Relaxed point defects in ZnO (I4/m)

Each is one defect in a periodic cell, named by the atoms that it adds and removes. Nearby atoms may have rearranged, and its site needn't be the most stable one. Unless it was free, the lattice is the bulk crystal's, which may come from another functional.

One O vacancy (O31Zn32, charge +2), loosely relaxed in r2SCAN:
63
Lattice="8.1977 0 -6.6742 0 -8.1977 -6.6742 0 8.1977 -6.6742" pbc="T T T"
O 7.257 -2.331 -16.724
Zn 5.8 -0.945 -16.706
O 5.832 0.955 -16.672
Zn 7.265 2.364 -16.645
Zn 6.519 -3.106 -15.074
Zn 5.036 1.751 -15.057
O 5.067 -1.741 -15.034
O 6.443 3.16 -15.018
O 7.233 -2.399 -13.353
O 2.436 -1.004 -13.352
Zn 5.79 -0.962 -13.352
Zn 2.821 0.81 -13.351
O 5.677 0.948 -13.351
Zn 7.189 2.365 -13.353
O 7.264 5.873 -13.351
Zn 6.869 -5.554 -13.348
O 1.731 -3.181 -11.681
Zn 3.189 -1.834 -11.671
O 5.068 -1.742 -11.671
O 3.09 1.779 -11.712
O 6.442 3.16 -11.688
Zn 6.486 5.062 -11.706
O 5.046 6.474 -11.696
Zn 5.005 -6.554 -11.631
O 6.485 -5.029 -11.617
Zn 6.521 -3.108 -11.63
Zn 5.035 1.75 -11.647
Zn 1.958 3.276 -11.378
Zn 7.265 2.364 -10.063
Zn 0.935 -2.331 -10.048
O 7.257 -2.333 -9.979
O 2.392 -0.988 -10.031
Zn 5.801 -0.948 -9.999
Zn 2.318 0.881 -9.986
O 5.831 0.954 -10.03
O 0.957 2.328 -10.008
Zn 1.961 -4.923 -8.654
Zn 5.004 1.644 -8.398
O 3.118 1.725 -8.362
O 6.489 3.169 -8.414
Zn 3.187 6.366 -8.359
O 3.092 -6.419 -8.318
O 1.717 -3.142 -8.342
Zn 6.488 -3.136 -8.321
Zn 3.159 -1.699 -8.332
O 5.047 -1.724 -8.334
Zn 1.68 3.13 -8.293
O 1.73 5.019 -8.348
Zn 0.918 -2.347 -6.678
O 2.336 -0.963 -6.68
Zn 5.825 -0.928 -6.678
Zn 2.373 0.929 -6.678
O 5.781 0.983 -6.677
O 0.892 2.293 -6.679
Zn 0.953 5.819 -6.677
Zn 1.68 3.129 -5.064
O 1.715 -3.14 -5.012
Zn 3.158 -1.697 -5.026
O 3.119 1.725 -4.994
Zn 2.319 0.882 -3.371
Zn 0.935 -2.328 -3.308
O 2.393 -0.986 -3.326
O 0.956 2.326 -3.348

One interstitial O atom (O33Zn32, charge -2), relaxed in r2SCAN:
65
Lattice="8.1977 0 -6.6742 0 -8.1977 -6.6742 0 8.1977 -6.6742" pbc="T T T"
O 7.302 -2.693 -16.716
Zn 6.288 -0.892 -16.724
O 5.509 0.895 -16.715
Zn 7.312 1.906 -16.723
O 5.168 -1.729 -15.081
O 6.479 3.029 -15.08
Zn 6.499 -3.216 -15.027
Zn 4.989 1.704 -15.027
Zn 7.176 -5.871 -13.391
Zn 5.871 -1.021 -13.373
O 2.442 -0.881 -13.411
Zn 2.33 1.023 -13.39
Zn 7.177 2.322 -13.37
O 7.32 5.76 -13.411
O 7.317 -2.438 -13.347
O 5.76 0.878 -13.346
Zn 4.988 -6.495 -11.73
O 6.477 -5.167 -11.681
Zn 6.584 -3.275 -11.668
O 1.724 -3.038 -11.679
O 5.118 -1.874 -11.729
Zn 3.214 -1.709 -11.729
Zn 4.926 1.615 -11.668
O 3.036 1.725 -11.681
O 6.332 3.078 -11.727
Zn 1.705 3.208 -11.733
Zn 6.5 4.982 -11.731
O 5.166 6.467 -11.682
Zn 1.912 0.88 -10.051
O 7.327 -2.383 -10.039
Zn 0.891 -1.918 -10.046
Zn 5.789 -1.042 -10.045
O 2.696 -0.901 -10.04
O 0.004 -0.004 -10.047
O 5.817 0.867 -10.04
Zn 7.165 2.398 -10.047
O 0.901 2.681 -10.043
O 3.086 -6.329 -8.359
Zn 1.625 -4.926 -8.415
Zn 6.577 -3.277 -8.411
O 1.722 -3.032 -8.405
O 5.118 -1.872 -8.359
Zn 3.215 -1.706 -8.35
Zn 4.925 1.623 -8.415
O 3.034 1.723 -8.405
O 6.336 3.078 -8.364
Zn 1.704 3.205 -8.353
O 1.865 5.11 -8.358
Zn 3.276 6.564 -8.41
O 0.881 -5.761 -6.74
Zn 1.019 -2.325 -6.697
Zn 5.871 -1.024 -6.717
O 2.44 -0.883 -6.674
O 5.758 0.879 -6.738
Zn 2.328 1.018 -6.698
O 0.88 2.431 -6.673
Zn 1.024 5.872 -6.713
O 1.867 -3.084 -5.054
O 3.082 1.865 -5.053
Zn 3.275 -1.621 -4.996
Zn 1.616 3.267 -4.997
Zn 1.038 -2.409 -3.37
O 2.387 -0.877 -3.365
Zn 2.415 1.033 -3.368
O 0.876 2.375 -3.366

One interstitial O atom (O33Zn32, charge -1, atomic moments summing to 0.9 μB), relaxed in r2SCAN:
65
Lattice="8.1977 0 -6.6742 0 -8.1977 -6.6742 0 8.1977 -6.6742" pbc="T T T"
O 7.295 -2.587 -16.718
Zn 6.211 -0.891 -16.721
O 5.567 0.919 -16.716
Zn 7.288 1.952 -16.721
O 5.166 -1.713 -15.085
O 6.495 3.035 -15.085
Zn 6.495 -3.203 -15.016
Zn 4.99 1.722 -15.016
Zn 7.184 -5.868 -13.399
O 7.309 -2.428 -13.351
Zn 5.866 -1.009 -13.361
O 2.437 -0.897 -13.414
Zn 2.338 1.006 -13.399
Zn 7.188 2.329 -13.361
O 7.313 5.77 -13.41
O 5.766 0.893 -13.346
Zn 4.993 -6.477 -11.742
O 6.494 -5.16 -11.678
Zn 6.575 -3.262 -11.672
O 1.708 -3.044 -11.675
O 5.109 -1.861 -11.724
Zn 3.211 -1.728 -11.743
Zn 4.94 1.634 -11.671
O 3.041 1.705 -11.674
O 6.353 3.101 -11.713
Zn 1.71 3.193 -11.746
Zn 6.492 4.998 -11.745
O 5.161 6.484 -11.675
O 7.315 -2.382 -10.039
Zn 0.912 -1.958 -10.047
Zn 5.8 -1.027 -10.046
O 2.634 -0.926 -10.043
O 0.002 -0.002 -10.045
Zn 1.99 0.883 -10.045
O 5.812 0.882 -10.038
Zn 7.183 2.375 -10.044
O 0.906 2.579 -10.045
O 3.092 -6.344 -8.366
Zn 1.634 -4.937 -8.409
Zn 6.565 -3.265 -8.408
O 1.705 -3.039 -8.408
O 5.108 -1.859 -8.365
Zn 4.933 1.64 -8.409
O 3.035 1.706 -8.411
O 6.352 3.1 -8.375
O 1.849 5.092 -8.373
Zn 3.269 6.55 -8.409
Zn 3.21 -1.725 -8.341
Zn 1.708 3.197 -8.344
O 0.889 -5.776 -6.737
Zn 1.012 -2.334 -6.685
Zn 5.864 -1.014 -6.725
O 2.436 -0.899 -6.671
O 5.765 0.89 -6.739
Zn 2.337 1.004 -6.684
O 0.891 2.421 -6.678
Zn 1.017 5.863 -6.724
O 1.847 -3.109 -5.038
Zn 3.263 -1.646 -4.999
O 3.094 1.855 -5.047
Zn 1.628 3.255 -5.001
Zn 1.019 -2.379 -3.37
O 2.393 -0.891 -3.366
Zn 2.4 1.018 -3.372
O 0.888 2.376 -3.366

One interstitial Zn atom (O32Zn33, charge +2), relaxed in r2SCAN:
65
Lattice="8.1977 0 -6.6742 0 -8.1977 -6.6742 0 8.1977 -6.6742" pbc="T T T"
O 7.394 -2.084 -16.906
Zn 5.736 -0.839 -16.695
O 5.837 1.047 -16.68
Zn 7.247 2.483 -16.681
Zn 6.369 -3.074 -14.998
O 5.013 -1.654 -15.023
Zn 5.067 1.784 -14.997
O 6.478 3.26 -14.982
Zn 7.239 -5.727 -13.362
O 7.232 -2.303 -13.383
Zn 7.293 2.416 -13.355
Zn 5.851 -0.862 -13.342
Zn 2.384 0.896 -13.311
O 5.874 1.019 -13.342
O 2.048 -0.996 -13.187
O 7.383 6.069 -13.189
Zn 5.055 -6.396 -11.687
O 6.457 -4.971 -11.687
O 1.66 -3.203 -11.68
Zn 6.474 -3.087 -11.682
Zn 3.156 -1.814 -11.681
O 5.021 -1.683 -11.69
Zn 0.464 -1.198 -11.689
O 3.17 1.72 -11.687
Zn 5.065 1.784 -11.682
Zn 1.722 3.142 -11.686
O 6.503 3.22 -11.687
Zn 6.367 5.08 -11.692
O 5.023 6.511 -11.686
O 2.062 -0.996 -10.178
Zn 2.389 0.899 -10.059
O 0.935 2.307 -10.058
O 7.236 -2.3 -9.991
Zn 5.843 -0.867 -10.033
O 5.884 1.017 -10.028
Zn 7.297 2.422 -10.02
Zn 0.937 -2.833 -9.821
Zn 1.79 3.057 -8.457
O 1.858 4.968 -8.464
Zn 3.098 -1.663 -8.37
O 5.011 -1.661 -8.357
O 3.178 1.635 -8.399
Zn 5.074 1.765 -8.37
O 6.476 3.256 -8.39
O 3.17 -6.562 -8.297
Zn 6.41 -3.06 -8.349
Zn 3.097 6.534 -8.323
Zn 1.777 -5.14 -8.234
O 1.848 -3.227 -8.229
Zn 0.944 5.344 -6.869
O 2.331 -0.937 -6.701
Zn 5.734 -0.858 -6.683
Zn 2.4 0.956 -6.695
O 5.839 1.028 -6.687
O 0.992 2.438 -6.727
O 0.926 -5.896 -6.634
Zn 0.924 -2.362 -6.642
O 1.731 -3.156 -5.013
Zn 3.117 -1.702 -5.017
O 3.158 1.702 -5.01
Zn 1.743 3.08 -5.011
Zn 0.929 -2.372 -3.379
O 2.337 -0.948 -3.324
Zn 2.401 0.947 -3.329
O 0.996 2.437 -3.295

One interstitial Zn atom (O32Zn33, charge +1, atomic moments summing to 0.6 μB), relaxed in r2SCAN:
65
Lattice="8.1977 0 -6.6742 0 -8.1977 -6.6742 0 8.1977 -6.6742" pbc="T T T"
Zn 7.931 -0.795 -18.305
O 7.317 -2.172 -16.836
Zn 5.645 -0.869 -16.669
O 5.82 1.012 -16.686
Zn 7.262 2.424 -16.686
Zn 6.505 -3.092 -15.051
O 5.056 -1.739 -15.035
Zn 5.052 1.783 -14.997
O 6.489 3.21 -14.993
Zn 7.246 -5.773 -13.364
O 7.257 -2.318 -13.383
Zn 5.821 -0.914 -13.354
O 5.851 0.975 -13.358
Zn 7.279 2.37 -13.35
O 2.369 -0.987 -13.345
Zn 2.372 0.914 -13.338
O 7.31 6.029 -13.201
Zn 5.048 -6.38 -11.684
O 6.479 -4.995 -11.683
O 1.777 -3.198 -11.69
Zn 6.514 -3.102 -11.684
Zn 3.188 -1.733 -11.688
O 5.079 -1.702 -11.677
O 3.155 1.73 -11.691
Zn 5.048 1.718 -11.687
Zn 1.713 3.139 -11.696
O 6.473 3.163 -11.687
Zn 6.342 5.016 -11.689
O 5.012 6.472 -11.684
Zn 1.028 -2.552 -9.977
O 7.257 -2.325 -9.981
O 2.354 -0.996 -10.03
Zn 5.838 -0.907 -10.01
Zn 2.378 0.911 -10.043
O 5.856 0.982 -10.016
O 0.955 2.335 -10.031
Zn 7.287 2.372 -10.025
Zn 3.158 -1.715 -8.353
O 3.161 1.707 -8.378
Zn 5.052 1.785 -8.378
Zn 1.731 3.107 -8.378
O 6.489 3.216 -8.389
O 1.756 5.008 -8.374
O 3.162 -6.491 -8.328
Zn 1.73 -5.097 -8.317
O 1.769 -3.196 -8.314
Zn 6.501 -3.099 -8.313
O 5.063 -1.731 -8.333
Zn 3.15 6.475 -8.346
O 0.938 -5.869 -6.674
Zn 0.949 -2.378 -6.681
O 2.372 -0.955 -6.699
Zn 5.676 -0.864 -6.696
Zn 2.411 0.942 -6.697
O 5.807 1.018 -6.687
O 0.967 2.349 -6.695
Zn 1.018 5.694 -6.718
O 1.715 -3.158 -5.014
Zn 3.103 -1.718 -5.019
O 3.163 1.706 -5.013
Zn 1.734 3.098 -5.021
Zn 0.951 -2.384 -3.345
O 2.376 -0.96 -3.333
Zn 2.411 0.938 -3.331
O 0.976 2.356 -3.338

O in place of one Zn atom (O33Zn31, charge -2), loosely relaxed in r2SCAN:
64
Lattice="8.1977 0 -6.6742 0 -8.1977 -6.6742 0 8.1977 -6.6742" pbc="T T T"
O 7.236 -2.356 -16.712
Zn 5.818 -0.946 -16.7
O 5.848 0.931 -16.665
Zn 7.225 2.38 -16.69
Zn 6.506 -3.139 -15.013
O 5.049 -1.757 -15.044
O 6.513 3.16 -14.998
Zn 5.022 1.709 -14.934
Zn 7.17 -5.727 -13.351
O 2.467 -1.217 -13.355
O 7.228 -2.34 -13.349
Zn 5.696 -0.95 -13.346
O 2.867 0.249 -13.251
O 5.903 0.943 -13.348
Zn 7.292 2.391 -13.35
O 7.236 5.861 -13.348
Zn 5.017 1.708 -11.765
O 1.721 -3.24 -11.668
Zn 6.51 -3.139 -11.683
O 5.051 -1.764 -11.652
Zn 1.778 3.092 -11.745
O 6.513 3.16 -11.703
Zn 6.434 5.04 -11.692
O 5.018 6.471 -11.694
Zn 4.998 -6.484 -11.632
O 6.35 -5.024 -11.638
Zn 3.159 -1.78 -11.614
O 3.404 2.333 -11.143
Zn 2.483 0.958 -10.16
O 0.904 2.272 -10.063
Zn 0.937 -2.415 -10.029
O 7.238 -2.355 -9.983
O 2.344 -0.931 -10.044
Zn 5.817 -0.947 -9.999
O 5.848 0.929 -10.035
Zn 7.223 2.38 -10.011
O 3.393 -5.894 -8.866
O 1.742 -3.14 -8.415
Zn 4.995 1.713 -8.395
Zn 1.716 3.037 -8.424
O 6.347 3.174 -8.389
Zn 3.159 6.406 -8.413
Zn 1.775 -5.106 -8.282
Zn 6.435 -3.158 -8.33
Zn 3.102 -1.704 -8.34
O 5.018 -1.728 -8.33
O 3.118 1.618 -8.316
O 1.722 4.957 -8.348
O 0.751 -5.181 -6.675
Zn 0.934 -2.667 -6.675
O 2.292 -1.018 -6.674
Zn 5.805 -0.914 -6.675
Zn 2.333 0.868 -6.677
O 5.839 0.981 -6.676
O 0.972 2.35 -6.679
Zn 0.927 5.665 -6.67
Zn 3.103 -1.709 -5.011
O 3.121 1.627 -5.043
O 1.738 -3.138 -4.932
Zn 1.713 3.041 -4.936
Zn 0.938 -2.413 -3.316
O 2.348 -0.93 -3.306
O 0.903 2.272 -3.294
Zn 2.48 0.96 -3.216

O in place of one Zn atom (O33Zn31, charge -1, atomic moments summing to 0.9 μB), relaxed in r2SCAN:
64
Lattice="8.1977 0 -6.6742 0 -8.1977 -6.6742 0 8.1977 -6.6742" pbc="T T T"
O 7.256 -2.358 -16.71
Zn 5.843 -0.937 -16.694
O 5.858 0.94 -16.68
Zn 7.231 2.394 -16.692
Zn 6.524 -3.142 -15.018
O 5.074 -1.732 -15.017
Zn 5.054 1.71 -14.973
O 6.481 3.166 -15.003
O 2.411 -1.064 -13.351
Zn 7.165 -5.712 -13.349
O 7.266 -2.361 -13.35
Zn 5.851 -0.946 -13.349
O 2.566 0.319 -13.329
O 5.901 0.943 -13.346
Zn 7.27 2.401 -13.349
O 7.224 5.853 -13.35
O 1.764 -3.181 -11.707
Zn 6.525 -3.144 -11.681
O 5.074 -1.734 -11.682
Zn 5.056 1.714 -11.723
Zn 1.768 3.08 -11.73
O 6.489 3.167 -11.695
Zn 6.423 5.048 -11.682
O 5.035 6.49 -11.686
Zn 5.003 -6.493 -11.648
O 6.342 -5.021 -11.632
Zn 3.209 -1.831 -11.577
O 3.275 1.995 -11.394
Zn 2.409 0.942 -10.053
Zn 0.95 -2.412 -10.009
O 7.255 -2.362 -9.988
O 2.356 -0.954 -10.047
Zn 5.846 -0.936 -10.007
O 5.864 0.939 -10.016
O 0.912 2.328 -10.015
Zn 7.234 2.396 -10.004
O 3.26 -6.239 -8.592
Zn 3.206 6.385 -8.453
O 1.808 -3.167 -8.43
Zn 5.003 1.705 -8.377
Zn 1.719 3.095 -8.385
O 6.341 3.178 -8.393
Zn 1.771 -5.117 -8.289
Zn 6.422 -3.15 -8.342
Zn 3.126 -1.699 -8.325
O 5.036 -1.706 -8.34
O 3.119 1.67 -8.306
O 1.77 5.019 -8.316
O 0.729 -5.102 -6.673
Zn 0.965 -2.761 -6.675
O 2.297 -1.007 -6.676
Zn 5.809 -0.906 -6.675
Zn 2.318 0.885 -6.674
O 5.846 0.99 -6.674
O 0.957 2.384 -6.676
Zn 0.895 5.649 -6.676
Zn 3.124 -1.702 -5.028
O 3.118 1.672 -5.038
Zn 1.715 3.093 -4.967
O 1.804 -3.167 -4.92
Zn 0.949 -2.415 -3.338
O 2.351 -0.952 -3.312
Zn 2.404 0.943 -3.294
O 0.915 2.334 -3.332

O in place of one Zn atom (O33Zn31, charge +1, atomic moments summing to 0.8 μB), loosely relaxed in r2SCAN:
64
Lattice="8.1977 0 -6.6742 0 -8.1977 -6.6742 0 8.1977 -6.6742" pbc="T T T"
O 7.226 -2.394 -16.7
Zn 5.868 -0.94 -16.705
O 5.87 0.938 -16.69
Zn 7.252 2.4 -16.71
Zn 6.483 -3.163 -15.013
O 5.056 -1.72 -15.015
Zn 5.072 1.685 -15.005
O 6.474 3.131 -15.02
O 2.537 -0.722 -13.356
O 2.584 0.54 -13.354
Zn 7.201 -5.761 -13.346
O 7.243 -2.375 -13.348
Zn 5.858 -0.949 -13.349
O 5.865 0.941 -13.346
Zn 7.264 2.4 -13.349
O 7.194 5.775 -13.348
Zn 5.029 -6.515 -11.665
O 6.383 -5.042 -11.661
Zn 6.482 -3.161 -11.683
O 1.775 -3.115 -11.705
O 5.055 -1.718 -11.682
Zn 5.074 1.686 -11.691
Zn 1.785 3.095 -11.739
O 6.476 3.131 -11.678
Zn 6.376 5.011 -11.664
O 5.026 6.471 -11.675
Zn 3.228 -1.858 -11.45
O 3.252 1.896 -11.439
Zn 0.909 -2.387 -9.968
O 7.226 -2.393 -9.996
O 2.318 -0.95 -9.992
Zn 5.867 -0.939 -9.992
Zn 2.379 0.947 -9.998
O 5.869 0.938 -10.005
O 0.943 2.374 -10.023
Zn 7.252 2.4 -9.987
O 3.246 -6.317 -8.572
Zn 3.23 6.34 -8.575
O 1.762 -3.169 -8.369
Zn 6.376 -3.187 -8.358
Zn 5.031 1.68 -8.353
Zn 1.739 3.147 -8.4
O 6.385 3.153 -8.361
Zn 1.784 -5.104 -8.283
Zn 3.13 -1.709 -8.3
O 5.027 -1.726 -8.347
O 3.135 1.721 -8.317
O 1.776 5.085 -8.314
O 0.849 -5.534 -6.672
Zn 0.949 -2.501 -6.675
O 2.287 -0.94 -6.676
Zn 5.82 -0.945 -6.674
O 5.833 0.947 -6.672
Zn 2.332 0.959 -6.674
O 0.963 2.49 -6.674
Zn 0.821 5.409 -6.673
Zn 3.13 -1.708 -5.051
O 1.762 -3.169 -4.98
O 3.134 1.721 -5.031
Zn 1.739 3.145 -4.948
Zn 0.909 -2.388 -3.38
O 2.319 -0.952 -3.361
Zn 2.378 0.945 -3.348
O 0.943 2.373 -3.325

Zn in place of one O atom (O31Zn33, charge +2), relaxed in r2SCAN:
64
Lattice="8.1977 0 -6.6742 0 -8.1977 -6.6742 0 8.1977 -6.6742" pbc="T T T"
Zn 7.303 2.414 -16.762
Zn 5.762 -0.899 -16.68
O 5.86 1.003 -16.736
O 7.199 -2.314 -16.647
Zn 5.067 1.907 -15.206
O 6.514 3.196 -15.057
Zn 6.437 -3.108 -14.99
O 4.984 -1.664 -14.985
O 2.21 -0.731 -13.351
Zn 0.932 0.745 -13.382
Zn 7.327 -5.867 -13.349
O 7.214 -2.277 -13.345
Zn 5.847 -0.884 -13.346
Zn 3.52 0.752 -13.342
O 5.528 1.023 -13.343
Zn 7.182 2.479 -13.348
O 7.222 5.871 -13.346
Zn 5.053 -6.427 -11.727
O 6.522 -5.012 -11.748
O 1.705 -3.136 -11.68
Zn 6.44 -3.112 -11.702
O 4.984 -1.667 -11.708
O 3.156 1.762 -11.682
Zn 6.473 5.108 -11.656
O 5.012 6.473 -11.664
Zn 3.106 -1.76 -11.63
Zn 1.842 3.18 -11.579
O 6.515 3.197 -11.639
Zn 5.072 1.903 -11.483
Zn 0.888 -2.371 -9.981
O 7.198 -2.317 -10.044
O 2.316 -0.968 -9.993
Zn 5.762 -0.899 -10.013
Zn 2.378 0.914 -9.954
O 5.865 1.002 -9.953
O 0.993 2.354 -10.019
Zn 7.304 2.417 -9.934
Zn 1.832 -5.025 -8.435
Zn 6.472 -3.091 -8.359
O 5.012 -1.724 -8.355
Zn 3.105 6.443 -8.387
O 3.154 -6.442 -8.333
O 1.698 -3.177 -8.308
Zn 3.123 -1.712 -8.317
O 3.152 1.767 -8.335
Zn 5.051 1.771 -8.293
Zn 1.697 3.147 -8.314
O 6.517 3.189 -8.276
O 1.706 5.062 -8.335
Zn 0.899 -2.334 -6.672
O 2.318 -0.936 -6.672
Zn 5.751 -0.936 -6.672
Zn 2.371 0.962 -6.672
O 5.823 0.956 -6.673
O 0.888 2.35 -6.673
Zn 0.903 5.715 -6.67
O 1.695 -3.174 -5.031
Zn 3.123 -1.711 -5.026
O 3.154 1.768 -5.009
Zn 1.699 3.148 -5.032
Zn 0.885 -2.368 -3.358
O 2.314 -0.966 -3.351
Zn 2.38 0.917 -3.392
O 0.993 2.356 -3.33

Zn in place of one O atom (O31Zn33, charge +4), relaxed in r2SCAN:
64
Lattice="8.1977 0 -6.6742 0 -8.1977 -6.6742 0 8.1977 -6.6742" pbc="T T T"
O 7.245 -2.286 -16.689
Zn 5.818 -0.842 -16.681
O 5.864 1.067 -16.652
Zn 7.353 2.408 -16.655
Zn 6.465 -2.977 -15.013
O 5.052 -1.6 -15.006
Zn 5.119 1.908 -15.032
O 6.562 3.304 -15.036
O 2.407 -1.002 -13.364
Zn 7.276 2.455 -13.372
Zn 6.865 -5.377 -13.279
O 7.219 -2.304 -13.288
Zn 5.826 -0.844 -13.342
Zn 2.933 0.785 -13.331
O 5.77 1.063 -13.339
O 7.248 6.007 -13.347
O 1.652 -3.206 -11.673
Zn 3.121 -1.875 -11.73
O 5.011 -1.674 -11.681
O 6.533 3.25 -11.672
Zn 6.479 5.176 -11.706
O 5.043 6.574 -11.664
Zn 5.047 -6.455 -11.6
O 3.231 1.677 -11.647
Zn 5.171 1.784 -11.604
O 6.53 -4.836 -11.531
Zn 6.546 -2.915 -11.528
Zn 2.107 3.184 -11.392
Zn 0.922 -2.354 -9.997
O 2.482 -1.101 -9.973
Zn 5.192 -0.891 -9.953
Zn 2.353 0.782 -9.952
O 5.983 0.901 -9.956
O 1.044 2.27 -10.024
Zn 7.312 2.738 -10.021
O 7.388 -1.863 -9.91
Zn 7.829 0.016 -9.702
Zn 1.778 -5.143 -8.523
Zn 5.064 1.749 -8.361
O 6.448 3.293 -8.371
Zn 3.184 6.37 -8.358
O 3.173 -6.421 -8.301
O 1.613 -3.324 -8.324
Zn 6.514 -2.998 -8.315
O 4.988 -1.721 -8.251
O 3.183 1.637 -8.338
Zn 1.763 3.059 -8.318
O 1.755 4.957 -8.299
Zn 3.092 -1.908 -8.229
Zn 2.375 0.833 -6.682
O 0.965 2.251 -6.676
Zn 0.919 5.863 -6.704
Zn 0.892 -2.423 -6.634
O 2.307 -1.049 -6.643
Zn 5.804 -0.801 -6.63
O 5.831 1.112 -6.632
Zn 1.93 3.199 -5.281
O 1.745 -3.242 -5.003
Zn 3.159 -1.726 -4.987
O 3.123 1.74 -4.953
Zn 1.012 -2.558 -3.304
O 2.323 -1.018 -3.317
Zn 2.521 0.856 -3.323
O 0.66 1.662 -2.862

Zn in place of one O atom (O31Zn33, charge +3, atomic moments summing to 0.6 μB), relaxed in r2SCAN:
64
Lattice="8.1977 0 -6.6742 0 -8.1977 -6.6742 0 8.1977 -6.6742" pbc="T T T"
O 7.242 -2.289 -16.667
Zn 5.819 -0.834 -16.665
O 5.821 1.08 -16.653
Zn 7.317 2.419 -16.659
Zn 6.467 -2.995 -14.969
O 5.043 -1.611 -14.998
Zn 5.074 1.923 -15.021
O 6.545 3.309 -15.037
O 2.375 -1 -13.355
Zn 7.285 2.473 -13.369
Zn 7.316 -5.586 -13.305
O 7.236 -2.228 -13.292
Zn 5.819 -0.814 -13.345
Zn 2.799 0.819 -13.334
O 5.787 1.089 -13.341
O 7.247 5.981 -13.347
Zn 5.12 -6.375 -11.666
O 1.654 -3.21 -11.661
Zn 3.103 -1.846 -11.717
O 5.004 -1.69 -11.687
O 3.198 1.683 -11.651
O 6.515 3.257 -11.671
Zn 6.479 5.182 -11.691
O 5.043 6.577 -11.657
O 6.587 -4.873 -11.625
Zn 6.532 -2.959 -11.598
Zn 5.134 1.798 -11.615
Zn 1.87 3.099 -11.566
Zn 0.928 -2.399 -9.965
O 2.477 -1.088 -9.958
Zn 5.19 -0.887 -9.962
Zn 2.38 0.809 -9.952
O 5.956 0.914 -9.961
O 1.013 2.259 -10.009
Zn 7.281 2.754 -10.005
O 7.378 -1.866 -9.934
Zn 7.818 0.019 -9.749
Zn 3.165 6.41 -8.357
O 3.132 -6.391 -8.288
O 1.624 -3.349 -8.317
Zn 6.52 -2.99 -8.335
O 4.989 -1.719 -8.254
O 3.221 1.662 -8.334
Zn 5.117 1.799 -8.292
Zn 1.774 3.066 -8.338
O 6.504 3.284 -8.306
O 1.751 4.968 -8.311
Zn 1.532 -5.245 -8.212
Zn 3.094 -1.949 -8.232
O 2.326 -1.041 -6.651
Zn 2.405 0.843 -6.688
O 0.98 2.267 -6.677
Zn 0.918 5.83 -6.695
Zn 0.907 -2.437 -6.644
Zn 5.814 -0.808 -6.627
O 5.959 1.093 -6.637
Zn 1.945 3.19 -5.251
O 1.744 -3.244 -5.003
Zn 3.153 -1.726 -4.982
O 3.178 1.752 -4.979
Zn 1.014 -2.548 -3.322
O 2.321 -0.981 -3.322
Zn 2.539 0.917 -3.319
O 0.643 1.653 -2.932
